Relaxed point defects in LaNiGa (P4/nmm)

Each is one defect in a periodic cell, named by the atoms that it adds and removes. Nearby atoms may have rearranged, and its site needn't be the most stable one. Unless it was free, the lattice is the bulk crystal's, which may come from another functional.

One interstitial H atom (Ga4HLa4Ni4), relaxed in r2SCAN with the lattice free:
13
Lattice="-4.3936 -4.2694 -0.1709 -8.787 0.0003 -0.3419 21.7003 -0.0007 -6.0731" pbc="T T T"
Ni 12.269 -3.208 -6.373
Ni 13.89 -1.074 -6.341
Ni 16.663 -3.211 -6.202
Ni 18.3 -1.075 -6.095
Ga 9.999 -3.265 -5.373
Ga 14.392 -3.153 -5.202
La 7.792 -1.074 -4.379
La 11.977 -1.074 -4.236
H 1.069 -1.074 -3.365
La -3.202 -3.287 -2.21
La 1.192 -3.131 -2.039
Ga -5.483 -1.074 -1.247
Ga -1.185 -1.074 -1.061
